Relaxed structures from a DFT study of the Al adatom on Ca-terminated C15 Al2Ca(311)

They can include metastable forms and reference structures, such as a clean host or a free molecule. Learned potentials proposed many of the starting structures, and made any amorphous part.

The clean face (19 Al and 10 Ca atoms), relaxed in r2SCAN with the first 12 atoms held:
29
Lattice="5.6448 0 0 2.8224 9.3608 0 0 0 25" pbc="T T F"
Ca 2.822 4.255 6.5
Al 1.411 1.276 6.801
Al 4.234 1.276 6.801
Al 5.645 5.957 6.801
Ca 2.822 7.659 7.102
Al 5.645 3.404 8.004
Ca 5.645 8.51 8.907
Al 5.645 0.851 9.208
Al 4.234 5.531 9.208
Al 7.056 5.531 9.208
Ca 2.822 2.553 9.509
Al 2.822 7.659 10.411
Ca 5.645 3.416 11.354
Al 1.413 0.438 11.609
Al 4.232 0.438 11.609
Al 2.822 5.111 11.64
Ca 5.645 6.824 11.903
Al 2.822 2.583 12.824
Ca 2.822 7.657 13.711
Al 2.822 0.059 14.006
Al 1.421 4.701 14.095
Al 4.223 4.701 14.095
Ca 5.645 1.738 14.305
Al 5.645 6.787 15.305
Ca 2.822 2.469 16.256
Al 4.234 8.906 16.312
Al 7.056 8.906 16.312
Al 5.645 4.27 16.404
Ca 2.822 5.998 16.828

A slab (57 Al and 30 Ca atoms), relaxed in r2SCAN with the first 36 atoms held:
87
Lattice="8.4672 -9.3608 0 8.4672 9.3608 0 0 0 25" pbc="T T F"
Ca 5.645 -5.106 6.5
Ca 11.29 -5.106 6.5
Ca 8.467 4.255 6.5
Al 8.467 -3.404 6.801
Al 1.411 1.276 6.801
Al 4.234 1.276 6.801
Al 7.056 1.276 6.801
Al 9.878 1.276 6.801
Al 12.701 1.276 6.801
Al 15.523 1.276 6.801
Al 5.645 5.957 6.801
Al 11.29 5.957 6.801
Ca 5.645 -1.702 7.102
Ca 11.29 -1.702 7.102
Ca 8.467 7.659 7.102
Al 8.467 -5.957 8.004
Al 5.645 3.404 8.004
Al 11.29 3.404 8.004
Ca 2.822 -0.851 8.907
Ca 8.467 -0.851 8.907
Ca 14.112 -0.851 8.907
Al 8.467 -8.51 9.208
Al 4.234 -3.829 9.208
Al 7.056 -3.829 9.208
Al 9.878 -3.829 9.208
Al 12.701 -3.829 9.208
Al 5.645 0.851 9.208
Al 11.29 0.851 9.208
Al 7.056 5.531 9.208
Al 9.878 5.531 9.208
Ca 2.822 2.553 9.509
Ca 8.467 2.553 9.509
Ca 14.112 2.553 9.509
Al 5.645 -1.702 10.411
Al 11.29 -1.702 10.411
Al 8.467 7.659 10.411
Ca 8.467 -5.944 11.355
Ca 5.645 3.417 11.355
Ca 11.29 3.417 11.355
Al 5.645 -4.248 11.639
Al 11.29 -4.248 11.639
Al 1.413 0.439 11.609
Al 4.232 0.439 11.609
Al 7.057 0.439 11.609
Al 9.877 0.439 11.609
Al 12.702 0.439 11.609
Al 15.522 0.439 11.609
Al 8.467 5.113 11.639
Ca 2.822 -2.534 11.898
Ca 8.467 -2.534 11.898
Ca 14.112 -2.534 11.898
Al 2.822 2.584 12.822
Al 8.467 2.584 12.822
Al 14.112 2.584 12.822
Ca 5.645 -1.702 13.71
Ca 11.29 -1.702 13.71
Ca 8.467 7.659 13.71
Al 2.822 0.06 14.005
Al 8.467 0.06 14.005
Al 14.112 0.06 14.005
Al 4.242 -4.659 14.089
Al 7.047 -4.659 14.089
Al 9.887 -4.659 14.089
Al 12.692 -4.659 14.089
Al 7.065 4.702 14.089
Al 9.869 4.702 14.089
Ca 8.467 -7.621 14.301
Ca 5.645 1.74 14.301
Ca 11.29 1.739 14.301
Al 2.822 -2.574 15.303
Al 8.467 -2.574 15.303
Al 14.112 -2.574 15.303
Al 1.411 -0.457 16.311
Al 4.234 -0.457 16.311
Al 7.056 -0.457 16.311
Al 9.879 -0.457 16.311
Al 12.7 -0.457 16.311
Al 15.524 -0.457 16.311
Ca 2.822 2.466 16.259
Ca 8.467 2.466 16.259
Ca 14.112 2.466 16.259
Al 8.467 -5.09 16.401
Al 5.645 4.271 16.401
Al 11.29 4.271 16.401
Ca 5.645 -3.365 16.822
Ca 11.29 -3.365 16.822
Ca 8.467 5.996 16.822

A slab (58 Al and 30 Ca atoms), relaxed in r2SCAN with the first 36 atoms held:
88
Lattice="8.4672 -9.3608 0 8.4672 9.3608 0 0 0 25" pbc="T T F"
Ca 5.645 -5.106 6.5
Ca 11.29 -5.106 6.5
Ca 8.467 4.255 6.5
Al 8.467 -3.404 6.801
Al 1.411 1.276 6.801
Al 4.234 1.276 6.801
Al 7.056 1.276 6.801
Al 9.878 1.276 6.801
Al 12.701 1.276 6.801
Al 15.523 1.276 6.801
Al 5.645 5.957 6.801
Al 11.29 5.957 6.801
Ca 5.645 -1.702 7.102
Ca 11.29 -1.702 7.102
Ca 8.467 7.659 7.102
Al 8.467 -5.957 8.004
Al 5.645 3.404 8.004
Al 11.29 3.404 8.004
Ca 2.822 -0.851 8.907
Ca 8.467 -0.851 8.907
Ca 14.112 -0.851 8.907
Al 8.467 -8.51 9.208
Al 4.234 -3.829 9.208
Al 7.056 -3.829 9.208
Al 9.878 -3.829 9.208
Al 12.701 -3.829 9.208
Al 5.645 0.851 9.208
Al 11.29 0.851 9.208
Al 7.056 5.531 9.208
Al 9.878 5.531 9.208
Ca 2.822 2.553 9.509
Ca 8.467 2.553 9.509
Ca 14.112 2.553 9.509
Al 5.645 -1.702 10.411
Al 11.29 -1.702 10.411
Al 8.467 7.659 10.411
Ca 5.645 3.417 11.347
Ca 8.464 -5.94 11.355
Ca 11.293 3.421 11.355
Al 11.285 -4.25 11.635
Al 1.408 0.432 11.605
Al 4.229 0.431 11.606
Al 7.06 0.431 11.606
Al 9.881 0.432 11.605
Al 12.705 0.435 11.599
Al 15.518 0.435 11.599
Al 8.472 5.111 11.635
Al 5.645 -4.231 11.65
Ca 14.112 -2.553 11.915
Ca 2.828 -2.532 11.909
Ca 8.461 -2.532 11.909
Al 2.812 2.579 12.82
Al 8.478 2.579 12.82
Al 14.112 2.58 12.829
Ca 11.312 -1.731 13.693
Ca 8.444 7.63 13.693
Ca 5.645 -1.67 13.771
Al 2.794 0.032 14.001
Al 8.496 0.031 14.001
Al 14.112 0.068 13.994
Al 9.885 -4.666 14.088
Al 4.252 -4.638 14.095
Al 7.037 -4.638 14.094
Al 4.226 4.671 14.098
Al 7.064 4.671 14.098
Al 9.872 4.695 14.088
Ca 5.645 1.73 14.206
Ca 8.451 -7.627 14.291
Ca 11.306 1.734 14.291
Al 14.112 -2.614 15.346
Al 2.812 -2.548 15.31
Al 8.478 -2.548 15.31
Al 1.355 -0.475 16.278
Al 9.934 -0.476 16.278
Al 12.709 -0.481 16.286
Al 15.515 -0.481 16.285
Ca 2.772 2.455 16.258
Ca 8.518 2.455 16.258
Ca 14.112 2.476 16.264
Al 8.441 -5.063 16.401
Al 4.178 -0.38 16.399
Al 7.112 -0.38 16.399
Al 5.645 4.144 16.436
Al 11.316 4.298 16.401
Ca 11.279 -3.37 16.826
Ca 5.645 -3.321 16.843
Ca 8.477 5.991 16.825
Al 5.645 1.594 17.343

A slab (58 Al and 30 Ca atoms), relaxed in r2SCAN with the first 36 atoms held:
88
Lattice="8.4672 -9.3608 0 8.4672 9.3608 0 0 0 25" pbc="T T F"
Ca 5.645 -5.106 6.5
Ca 11.29 -5.106 6.5
Ca 8.467 4.255 6.5
Al 8.467 -3.404 6.801
Al 1.411 1.276 6.801
Al 4.234 1.276 6.801
Al 7.056 1.276 6.801
Al 9.878 1.276 6.801
Al 12.701 1.276 6.801
Al 15.523 1.276 6.801
Al 5.645 5.957 6.801
Al 11.29 5.957 6.801
Ca 5.645 -1.702 7.102
Ca 11.29 -1.702 7.102
Ca 8.467 7.659 7.102
Al 8.467 -5.957 8.004
Al 5.645 3.404 8.004
Al 11.29 3.404 8.004
Ca 2.822 -0.851 8.907
Ca 8.467 -0.851 8.907
Ca 14.112 -0.851 8.907
Al 8.467 -8.51 9.208
Al 4.234 -3.829 9.208
Al 7.056 -3.829 9.208
Al 9.878 -3.829 9.208
Al 12.701 -3.829 9.208
Al 5.645 0.851 9.208
Al 11.29 0.851 9.208
Al 7.056 5.531 9.208
Al 9.878 5.531 9.208
Ca 2.822 2.553 9.509
Ca 8.467 2.553 9.509
Ca 14.112 2.553 9.509
Al 5.645 -1.702 10.411
Al 11.29 -1.702 10.411
Al 8.467 7.659 10.411
Ca 8.461 -5.957 11.362
Ca 5.645 3.423 11.37
Ca 11.295 3.404 11.362
Al 5.645 -4.262 11.638
Al 11.291 -4.248 11.639
Al 1.417 0.44 11.609
Al 4.236 0.446 11.613
Al 7.053 0.446 11.613
Al 9.873 0.44 11.609
Al 12.701 0.432 11.606
Al 15.523 0.432 11.606
Al 8.466 5.113 11.639
Ca 2.832 -2.542 11.895
Ca 8.458 -2.542 11.895
Ca 14.112 -2.527 11.885
Al 2.823 2.585 12.835
Al 8.467 2.585 12.835
Al 14.112 2.553 12.852
Ca 5.645 -1.709 13.705
Ca 11.25 -1.703 13.686
Ca 8.507 7.658 13.686
Al 14.112 0.036 14.045
Al 2.843 0.07 14.003
Al 8.447 0.07 14.003
Al 4.246 -4.681 14.089
Al 7.044 -4.681 14.089
Al 9.878 -4.672 14.097
Al 12.675 -4.656 14.094
Al 7.082 4.705 14.095
Al 9.879 4.689 14.097
Ca 8.461 -7.657 14.33
Ca 11.296 1.704 14.33
Ca 5.645 1.764 14.331
Al 14.112 -2.528 15.068
Al 2.853 -2.592 15.297
Al 8.437 -2.592 15.296
Al 1.455 -0.471 16.277
Al 4.251 -0.466 16.307
Al 7.039 -0.466 16.308
Al 9.835 -0.471 16.277
Ca 14.112 2.428 16.295
Ca 2.83 2.473 16.264
Ca 8.46 2.473 16.264
Al 8.447 -5.122 16.399
Al 12.646 -0.536 16.4
Al 15.578 -0.536 16.4
Al 11.309 4.239 16.399
Al 5.645 4.424 16.48
Ca 5.645 -3.385 16.825
Ca 11.225 -3.357 16.867
Ca 8.532 6.003 16.868
Al 14.112 -2.336 17.744
